Relaxed crystal structures

Mg2TeSe (P-4m2), relaxed in r2SCAN:
{"group": "P-4m2", "cell": {"a": 4.395, "c": 6.184}, "sites": [["Mg", "2g", 0, 0.5, 0.228], ["Se", "1a", 0, 0, 0], ["Te", "1c", 0.5, 0.5, 0.5]]}

Zn2TeSe (P-4m2), relaxed in r2SCAN:
{"group": "P-4m2", "cell": {"a": 4.173, "c": 5.876}, "sites": [["Zn", "2g", 0, 0.5, 0.2317], ["Se", "1a", 0, 0, 0], ["Te", "1c", 0.5, 0.5, 0.5]]}
